Relaxed structures from a DFT study of Mn on Al's site at the intrinsic stacking fault on (111) in Al (Fm-3m)

They can include metastable forms and reference structures, such as a clean host or a free molecule. Learned potentials proposed many of the starting structures, and made any amorphous part.

A guest at one site (Al131Mn, net moment 3.1 μB), relaxed in r2SCAN:
132
Lattice="8.4746 -4.8928 0 0 9.7857 0 0 0 25.4309" pbc="T T T"
Al 2.825 0.022 0.011
Al 1.431 2.436 0.011
Al 4.218 2.436 0.011
Al 5.65 -3.262 2.282
Al 1.431 -0.783 2.282
Al 4.219 -0.783 2.282
Al 7.062 -0.816 2.282
Al 0.037 1.631 2.282
Mn 2.825 1.631 2.282
Al 5.613 1.631 2.282
Al 1.431 4.045 2.282
Al 4.219 4.045 2.282
Al 7.062 4.077 2.282
Al 0 6.524 2.282
Al 2.825 6.524 2.282
Al 7.079 -4.066 4.583
Al 5.632 -1.622 4.583
Al 8.454 -1.619 4.59
Al 1.431 0.826 4.552
Al 4.219 0.826 4.552
Al 7.046 0.827 4.583
Al 2.825 3.241 4.552
Al 5.67 3.274 4.59
Al 1.411 5.688 4.583
Al 4.239 5.688 4.583
Al 2.825 8.131 4.59
Al 0.018 8.163 4.583
Al 7.058 -2.443 6.899
Al 0.006 0.003 6.896
Al 2.825 -0.003 6.879
Al 5.644 0.003 6.896
Al 8.47 0.002 6.899
Al 1.41 2.448 6.879
Al 4.24 2.448 6.879
Al 7.067 2.449 6.899
Al 2.825 4.886 6.896
Al 5.655 4.895 6.899
Al 1.413 7.334 6.899
Al 4.237 7.334 6.899
Al 5.65 -3.262 9.204
Al 1.413 -0.817 9.199
Al 4.237 -0.817 9.199
Al 7.06 -0.814 9.2
Al -0.001 1.632 9.199
Al 2.825 1.631 9.193
Al 5.651 1.632 9.199
Al 1.411 4.077 9.199
Al 4.239 4.077 9.199
Al 7.064 4.079 9.2
Al 0 6.524 9.204
Al 2.825 6.521 9.2
Al 7.062 -4.078 11.519
Al 2.825 -1.632 11.52
Al 5.65 -1.63 11.519
Al 1.41 0.814 11.519
Al 4.24 0.814 11.519
Al 7.062 0.814 11.519
Al -0.001 3.262 11.52
Al 2.825 3.265 11.519
Al 5.65 3.262 11.52
Al 1.413 5.709 11.519
Al 4.236 5.709 11.519
Al -0.001 8.155 11.519
Al 5.65 -3.262 13.851
Al 8.473 -3.261 13.853
Al 4.238 -0.817 13.853
Al 7.062 -0.816 13.851
Al 2.825 1.631 13.857
Al 5.652 1.632 13.853
Al 1.411 4.079 13.853
Al 4.239 4.079 13.853
Al 7.062 4.077 13.851
Al 0 6.524 13.851
Al 2.825 6.524 13.851
Al 1.412 8.968 13.853
Al 7.063 -4.078 16.172
Al 2.825 -1.631 16.172
Al 5.65 -1.63 16.172
Al 1.41 0.814 16.172
Al 4.239 0.814 16.172
Al 7.062 0.815 16.172
Al 0 3.262 16.172
Al 2.825 3.264 16.172
Al 5.65 3.262 16.172
Al 1.413 5.708 16.172
Al 4.236 5.708 16.172
Al 0 8.156 16.172
Al 4.237 -2.446 18.478
Al 7.063 -2.446 18.478
Al 2.825 -0.002 18.478
Al 5.652 -0.001 18.478
Al 1.411 2.447 18.478
Al 4.239 2.447 18.478
Al 7.062 2.447 18.478
Al 0 4.892 18.478
Al 2.825 4.896 18.478
Al 5.65 4.892 18.478
Al 8.472 4.891 18.478
Al 1.413 7.34 18.478
Al 5.65 -3.262 20.788
Al 8.474 -3.264 20.793
Al 4.239 -0.815 20.793
Al 7.064 -0.817 20.793
Al 2.825 1.631 20.8
Al 5.651 1.629 20.793
Al 1.414 4.079 20.793
Al 4.236 4.079 20.793
Al 7.06 4.076 20.793
Al 0 6.524 20.788
Al 2.825 6.526 20.793
Al 1.41 8.97 20.793
Al 2.825 -1.624 23.101
Al 5.655 -1.633 23.099
Al 1.41 0.814 23.118
Al 4.24 0.814 23.118
Al 7.067 0.813 23.099
Al 0.006 3.259 23.101
Al 2.825 3.265 23.118
Al 5.644 3.259 23.101
Al 8.47 3.259 23.099
Al 1.413 5.714 23.099
Al 4.237 5.714 23.099
Al 7.058 5.705 23.099
Al 7.079 -2.458 25.411
Al 4.239 -2.426 25.411
Al 5.671 -0.012 25.404
Al 7.046 2.435 25.411
Al 0.018 4.884 25.411
Al 2.825 4.917 25.404
Al 5.632 4.884 25.411
Al 8.453 4.881 25.404
Al 1.411 7.359 25.411

A guest at one site (Al131Mn, net moment 3.2 μB), relaxed in r2SCAN:
132
Lattice="8.4746 -4.8928 0 0 9.7857 0 0 0 25.4309" pbc="T T T"
Al 5.65 -3.261 2.286
Al 8.473 -3.261 2.286
Al 4.239 -0.817 2.287
Al 7.062 -0.816 2.286
Al 2.827 1.632 2.286
Al 5.65 1.631 2.286
Al 1.412 4.08 2.287
Al 4.238 4.077 2.286
Al 7.06 4.076 2.287
Al 0 6.523 2.286
Al 2.824 6.523 2.286
Al 1.412 8.968 2.286
Al 2.827 -1.631 4.598
Al 5.651 -1.632 4.599
Al 1.412 0.815 4.605
Al 4.238 0.814 4.598
Al 7.062 0.815 4.593
Al 0.001 3.264 4.598
Al 2.824 3.264 4.598
Al 5.649 3.261 4.599
Al 8.472 3.262 4.598
Al 1.412 5.71 4.599
Al 4.237 5.708 4.593
Al 7.061 5.706 4.598
Al 4.241 -2.449 6.908
Al 7.067 -2.449 6.911
Al 2.826 -0.001 6.927
Al 5.654 -0.002 6.908
Al 1.412 2.448 6.927
Al 4.232 2.443 6.911
Al 7.058 2.444 6.908
Al 0 4.897 6.908
Al 2.825 4.897 6.908
Al 5.646 4.891 6.908
Al 8.474 4.892 6.927
Al 1.412 7.345 6.911
Al 4.258 -0.828 9.206
Al 7.079 -0.823 9.215
Al 5.635 1.62 9.215
Al 8.473 1.649 9.215
Al 1.412 4.102 9.206
Al 4.221 4.07 9.215
Al 7.041 4.065 9.206
Al 2.827 6.542 9.215
Al 5.664 6.513 9.215
Al 1.412 -0.794 9.251
Al 0.019 1.62 9.251
Al 2.806 1.62 9.251
Al 7.093 -4.086 11.524
Al 2.817 -1.6 11.524
Al 5.649 -1.63 11.519
Al 4.207 0.806 11.524
Al 7.062 0.815 11.522
Al 0.023 3.24 11.524
Al 2.802 3.24 11.524
Al 5.651 3.262 11.519
Al 1.412 5.707 11.519
Al 4.237 5.708 11.522
Al 0.008 8.186 11.524
Mn 1.412 0.815 11.554
Al 1.412 -0.805 13.826
Al 7.075 -0.82 13.838
Al 0.009 1.625 13.826
Al 2.815 1.625 13.826
Al 5.639 1.622 13.838
Al 8.472 1.645 13.838
Al 4.224 4.073 13.838
Al 2.827 6.537 13.838
Al 5.66 6.515 13.838
Al 4.262 -0.83 13.856
Al 1.412 4.106 13.856
Al 7.038 4.063 13.856
Al 2.826 -1.63 16.157
Al 5.655 -1.634 16.161
Al 1.412 0.815 16.159
Al 4.237 0.814 16.157
Al 7.062 0.815 16.157
Al 0.001 3.262 16.157
Al 2.824 3.262 16.157
Al 5.644 3.259 16.161
Al 8.474 3.263 16.157
Al 1.412 5.715 16.161
Al 4.237 5.708 16.157
Al 7.062 5.707 16.157
Al 4.24 -2.448 18.467
Al 7.062 -2.446 18.468
Al 2.829 -0.002 18.464
Al 5.652 -0.001 18.467
Al 4.238 2.447 18.468
Al 7.06 2.445 18.467
Al 1.412 2.451 18.464
Al 0 4.896 18.467
Al 2.825 4.896 18.467
Al 5.647 4.891 18.467
Al 8.471 4.89 18.464
Al 1.412 7.339 18.468
Al 5.65 -3.261 20.782
Al 8.473 -3.261 20.781
Al 4.238 -0.816 20.782
Al 7.062 -0.816 20.782
Al 2.827 1.632 20.781
Al 5.649 1.631 20.782
Al 1.412 4.079 20.782
Al 4.238 4.077 20.782
Al 7.061 4.077 20.782
Al 0 6.524 20.782
Al 2.824 6.524 20.782
Al 1.412 8.968 20.781
Al 5.65 -1.631 23.091
Al 8.474 -1.629 23.093
Al 1.412 0.815 23.096
Al 4.24 0.815 23.093
Al 7.062 0.815 23.092
Al 2.826 3.264 23.093
Al 5.65 3.262 23.091
Al 8.473 3.26 23.093
Al 1.412 5.708 23.091
Al 4.237 5.708 23.092
Al 7.06 5.708 23.093
Al 2.826 8.153 23.093
Al 4.237 -2.446 25.405
Al 7.062 -2.446 25.405
Al 2.827 -0.001 25.405
Al 5.649 -0.001 25.405
Al 1.412 2.449 25.405
Al 4.237 2.447 25.405
Al 7.062 2.447 25.405
Al 0.001 4.893 25.405
Al 2.824 4.893 25.405
Al 5.65 4.892 25.405
Al 8.472 4.892 25.405
Al 1.412 7.339 25.405

A guest at one site (Al131Mn, net moment 3.3 μB), relaxed in r2SCAN:
132
Lattice="8.4746 -4.8928 0 0 9.7857 0 0 0 25.4309" pbc="T T T"
Al 5.65 -3.262 2.284
Al 8.474 -3.264 2.289
Al 4.239 -0.816 2.289
Al 7.064 -0.817 2.289
Al 2.825 1.631 2.295
Al 5.651 1.629 2.289
Al 1.413 4.079 2.289
Al 4.236 4.079 2.289
Al 7.06 4.076 2.289
Al 0 6.524 2.284
Al 2.825 6.526 2.289
Al 1.41 8.97 2.289
Al 2.825 -1.624 4.598
Al 5.654 -1.633 4.595
Al 1.411 0.815 4.614
Al 4.238 0.815 4.614
Al 7.066 0.813 4.595
Al 0.006 3.259 4.598
Al 2.825 3.263 4.614
Al 5.644 3.259 4.598
Al 8.471 3.26 4.595
Al 1.413 5.713 4.595
Al 4.237 5.713 4.595
Al 7.059 5.706 4.595
Al 7.077 -2.456 6.909
Al 4.238 -2.428 6.909
Al 2.825 0.023 6.941
Al 5.668 -0.011 6.903
Al 1.432 2.435 6.941
Al 4.217 2.435 6.941
Al 7.047 2.437 6.909
Al 0.016 4.884 6.909
Al 2.825 4.914 6.903
Al 5.634 4.884 6.909
Al 8.456 4.882 6.903
Al 1.412 7.357 6.909
Al 5.65 -3.262 9.205
Al 1.427 -0.788 9.206
Al 4.223 -0.788 9.206
Al 7.064 -0.817 9.203
Al 0.031 1.629 9.206
Mn 2.825 1.631 9.232
Al 5.619 1.629 9.206
Al 1.429 4.051 9.206
Al 4.22 4.051 9.206
Al 7.06 4.076 9.203
Al 0 6.524 9.205
Al 2.825 6.526 9.203
Al 7.073 -4.068 11.512
Al 5.636 -1.626 11.512
Al 8.451 -1.618 11.524
Al 1.423 0.822 11.498
Al 4.226 0.822 11.498
Al 7.051 0.825 11.512
Al 2.825 3.249 11.498
Al 5.673 3.275 11.524
Al 1.41 5.694 11.512
Al 4.24 5.694 11.512
Al 2.825 8.128 11.524
Al 0.014 8.16 11.512
Al 5.65 -3.262 13.843
Al 1.413 -0.816 13.841
Al 4.236 -0.816 13.841
Al 7.057 -0.812 13.846
Al 0 1.632 13.841
Al 2.825 1.631 13.843
Al 5.65 1.632 13.841
Al 1.411 4.077 13.841
Al 4.238 4.077 13.841
Al 7.068 4.08 13.846
Al 0 6.524 13.843
Al 2.825 6.518 13.846
Al 5.652 -1.632 16.166
Al 8.473 -1.63 16.164
Al 1.408 0.813 16.162
Al 4.242 0.813 16.162
Al 7.064 0.815 16.166
Al 2.825 3.267 16.162
Al 5.651 3.263 16.164
Al 8.473 3.261 16.166
Al 1.412 5.711 16.166
Al 4.238 5.711 16.166
Al 7.06 5.707 16.166
Al 2.825 8.153 16.164
Al 4.236 -2.446 18.47
Al 7.063 -2.446 18.47
Al 2.825 -0.002 18.468
Al 5.651 -0.001 18.471
Al 1.411 2.447 18.468
Al 4.239 2.447 18.468
Al 7.062 2.447 18.47
Al 0 4.892 18.47
Al 2.825 4.894 18.471
Al 5.65 4.892 18.47
Al 8.474 4.892 18.471
Al 1.413 7.339 18.47
Al 5.65 -3.262 20.784
Al 8.473 -3.262 20.785
Al 4.238 -0.817 20.785
Al 7.062 -0.816 20.784
Al 2.825 1.631 20.788
Al 5.652 1.631 20.785
Al 1.411 4.079 20.785
Al 4.238 4.079 20.785
Al 7.062 4.077 20.784
Al 0 6.524 20.784
Al 2.825 6.524 20.784
Al 1.412 8.968 20.785
Al 7.063 -4.078 23.095
Al 2.825 -1.631 23.096
Al 5.65 -1.63 23.095
Al 1.411 0.814 23.095
Al 4.239 0.814 23.095
Al 7.062 0.815 23.095
Al 0 3.262 23.096
Al 2.825 3.264 23.095
Al 5.65 3.262 23.096
Al 1.413 5.708 23.095
Al 4.237 5.708 23.095
Al 0 8.155 23.095
Al 4.237 -2.447 25.408
Al 7.062 -2.446 25.408
Al 2.825 -0.002 25.407
Al 5.652 -0.001 25.409
Al 1.411 2.447 25.407
Al 4.239 2.447 25.407
Al 7.062 2.447 25.408
Al -0.001 4.892 25.408
Al 2.825 4.895 25.409
Al 5.65 4.892 25.408
Al 8.473 4.892 25.409
Al 1.413 7.339 25.408

A guest at one site (Al131Mn, net moment 3.1 μB), relaxed in r2SCAN:
132
Lattice="8.4746 -4.8928 0 0 9.7857 0 0 0 25.4309" pbc="T T T"
Al 5.655 -3.265 2.29
Al 1.415 -0.817 2.306
Al 4.242 -0.818 2.288
Al 7.063 -0.81 2.288
Al 0 1.634 2.306
Al 2.819 1.628 2.29
Al 5.645 1.628 2.288
Al 1.412 4.083 2.288
Al 4.233 4.074 2.288
Al 7.06 4.076 2.306
Al 0 6.53 2.29
Al 2.83 6.521 2.288
Al 7.081 -4.088 4.628
Al 2.846 -1.643 4.592
Al 5.668 -1.639 4.599
Al 1.394 0.805 4.628
Al 4.221 0.804 4.599
Al 7.06 0.835 4.599
Al 5.629 3.25 4.592
Al 0 3.286 4.592
Al 2.807 3.254 4.599
Al 1.414 5.728 4.599
Al 4.254 5.697 4.599
Al 0 8.177 4.628
Al 7.08 -2.479 6.902
Al 4.237 -2.446 6.904
Mn 0 0 6.887
Al 2.788 0.001 6.902
Al 5.65 0 6.905
Al 1.395 2.414 6.902
Al 4.238 2.447 6.904
Al 7.081 2.478 6.902
Al 0 4.892 6.904
Al 2.825 4.893 6.905
Al 5.687 4.893 6.902
Al 1.394 7.371 6.902
Al 5.63 -3.25 9.206
Al 1.391 -0.803 9.165
Al 4.22 -0.803 9.199
Al 7.06 -0.836 9.199
Al 0 1.607 9.165
Al 2.845 1.643 9.206
Al 5.669 1.64 9.199
Al 1.414 4.056 9.199
Al 4.254 4.09 9.199
Al 7.083 4.089 9.165
Al 0 6.501 9.206
Al 2.806 6.532 9.199
Al 7.06 -4.076 11.496
Al 2.818 -1.627 11.515
Al 5.647 -1.627 11.52
Al 1.415 0.817 11.496
Al 4.242 0.816 11.52
Al 7.06 0.811 11.52
Al 0 3.254 11.515
Al 2.828 3.266 11.52
Al 5.657 3.266 11.515
Al 1.414 5.704 11.52
Al 4.232 5.709 11.52
Al 0 8.152 11.496
Al 5.649 -3.262 13.849
Al 1.414 -0.816 13.84
Al 0 1.632 13.84
Al 2.826 1.631 13.849
Al 7.061 4.077 13.84
Al 0 6.523 13.849
Al 4.238 -0.816 13.852
Al 7.063 -0.815 13.852
Al 5.649 1.631 13.852
Al 1.412 4.078 13.852
Al 4.237 4.077 13.852
Al 2.826 6.524 13.852
Al 7.061 -4.077 16.164
Al 2.825 -1.631 16.167
Al 5.649 -1.631 16.168
Al 1.414 0.816 16.164
Al 4.237 0.816 16.168
Al 7.063 0.815 16.168
Al 0 3.262 16.167
Al 2.825 3.261 16.168
Al 5.65 3.262 16.167
Al 1.412 5.708 16.168
Al 4.238 5.709 16.168
Al 0 8.153 16.164
Al 4.237 -2.446 18.472
Al 7.061 -2.445 18.472
Al 0 0 18.475
Al 2.827 0 18.472
Al 5.65 0 18.472
Al 1.414 2.448 18.472
Al 4.238 2.447 18.472
Al 7.062 2.445 18.472
Al 0 4.892 18.472
Al 2.825 4.893 18.472
Al 5.648 4.893 18.472
Al 1.413 7.337 18.472
Al 5.65 -3.262 20.788
Al 1.415 -0.817 20.787
Al 4.236 -0.816 20.788
Al 7.063 -0.816 20.788
Al 0 1.633 20.787
Al 2.825 1.631 20.788
Al 5.65 1.632 20.788
Al 1.412 4.077 20.788
Al 4.238 4.077 20.788
Al 7.06 4.076 20.787
Al 0 6.524 20.788
Al 2.825 6.525 20.788
Al 7.061 -4.076 23.098
Al 2.827 -1.632 23.099
Al 5.649 -1.632 23.098
Al 1.414 0.816 23.098
Al 4.237 0.816 23.098
Al 7.063 0.816 23.098
Al 0 3.264 23.099
Al 2.825 3.261 23.098
Al 5.648 3.261 23.099
Al 1.412 5.708 23.098
Al 4.238 5.709 23.098
Al 0 8.153 23.098
Al 4.24 -2.448 25.412
Al 7.063 -2.445 25.411
Al 0 0 25.418
Al 2.826 -0.002 25.411
Al 5.65 0 25.406
Al 1.411 2.448 25.411
Al 4.235 2.445 25.412
Al 7.06 2.447 25.411
Al 0 4.895 25.412
Al 2.825 4.893 25.406
Al 5.649 4.891 25.411
Al 1.414 7.339 25.411

A guest at one site (Al131Mn, net moment 3.2 μB), relaxed in r2SCAN:
132
Lattice="8.4746 -4.8928 0 0 9.7857 0 0 0 25.4309" pbc="T T T"
Al 1.394 -0.805 2.246
Al 0 1.61 2.246
Al 7.08 4.088 2.246
Al 5.629 -3.25 2.283
Al 4.221 -0.805 2.275
Al 7.061 -0.835 2.275
Al 2.845 1.643 2.283
Al 5.667 1.64 2.275
Al 1.414 4.058 2.275
Al 4.253 4.088 2.275
Al 0 6.5 2.283
Al 2.808 6.532 2.275
Al 7.06 -4.076 4.567
Al 2.819 -1.627 4.584
Al 5.644 -1.629 4.586
Al 1.415 0.817 4.567
Al 4.242 0.819 4.586
Al 7.063 0.81 4.586
Al 0 3.255 4.584
Al 2.83 3.264 4.586
Al 5.656 3.265 4.584
Al 1.412 5.703 4.586
Al 4.233 5.712 4.586
Al 0 8.152 4.567
Al 4.235 -2.445 6.897
Al 7.06 -2.446 6.897
Al 0 0 6.889
Al 2.826 0.001 6.897
Al 5.65 0 6.901
Al 1.414 2.447 6.897
Al 4.24 2.448 6.897
Al 7.063 2.445 6.897
Al 0 4.89 6.897
Al 2.825 4.893 6.901
Al 5.649 4.894 6.897
Al 1.412 7.337 6.897
Al 5.648 -3.261 9.203
Al 1.415 -0.817 9.202
Al 4.237 -0.816 9.203
Al 7.062 -0.815 9.203
Al 0 1.634 9.202
Al 2.827 1.632 9.203
Al 5.65 1.631 9.203
Al 1.412 4.077 9.203
Al 4.237 4.077 9.203
Al 7.06 4.076 9.202
Al 0 6.521 9.203
Al 2.825 6.524 9.203
Al 7.061 -4.077 11.522
Al 2.826 -1.631 11.522
Al 5.65 -1.631 11.522
Al 1.414 0.816 11.522
Al 4.237 0.815 11.522
Al 7.062 0.816 11.522
Al 0 3.263 11.522
Al 2.824 3.262 11.522
Al 5.649 3.262 11.522
Al 1.412 5.709 11.522
Al 4.238 5.708 11.522
Al 0 8.153 11.522
Al 5.649 -3.262 13.855
Al 1.414 -0.816 13.855
Al 4.237 -0.815 13.855
Al 7.062 -0.816 13.855
Al 0 1.633 13.855
Al 2.826 1.631 13.855
Al 5.65 1.631 13.855
Al 1.412 4.077 13.855
Al 4.238 4.078 13.855
Al 7.061 4.077 13.855
Al 0 6.523 13.855
Al 2.824 6.524 13.855
Al 7.06 -4.076 16.175
Al 2.827 -1.632 16.174
Al 5.65 -1.631 16.174
Al 1.415 0.817 16.175
Al 4.237 0.816 16.174
Al 7.062 0.815 16.174
Al 0 3.264 16.174
Al 2.825 3.262 16.174
Al 5.648 3.261 16.174
Al 1.412 5.708 16.174
Al 4.237 5.708 16.174
Al 0 8.152 16.175
Al 4.24 -2.448 18.48
Al 7.063 -2.445 18.48
Al 0 0 18.488
Al 2.826 -0.001 18.48
Al 5.65 0 18.476
Al 1.412 2.448 18.48
Al 4.235 2.445 18.48
Al 7.06 2.446 18.48
Al 0 4.896 18.48
Al 2.825 4.893 18.476
Al 5.649 4.891 18.48
Al 1.414 7.339 18.48
Al 5.656 -3.265 20.793
Al 1.415 -0.817 20.81
Al 4.242 -0.819 20.791
Al 7.063 -0.81 20.791
Al 0 1.634 20.81
Al 2.819 1.627 20.793
Al 5.644 1.629 20.791
Al 1.412 4.083 20.791
Al 4.233 4.074 20.791
Al 7.06 4.076 20.81
Al 0 6.531 20.793
Al 2.83 6.522 20.791
Al 7.08 -4.088 23.131
Al 2.845 -1.643 23.094
Al 5.667 -1.64 23.102
Al 1.394 0.805 23.131
Al 4.221 0.805 23.102
Al 7.061 0.835 23.102
Al 0 3.285 23.094
Al 2.808 3.253 23.102
Al 5.629 3.25 23.094
Al 1.414 5.728 23.102
Al 4.253 5.698 23.102
Al 0 8.175 23.131
Al 7.081 -2.479 25.404
Al 4.237 -2.446 25.404
Mn 0 0 25.404
Al 2.787 0 25.404
Al 5.65 0 25.404
Al 1.394 2.414 25.404
Al 4.237 2.446 25.404
Al 7.081 2.479 25.404
Al 0 4.893 25.404
Al 2.825 4.893 25.404
Al 5.687 4.893 25.404
Al 1.394 7.372 25.404
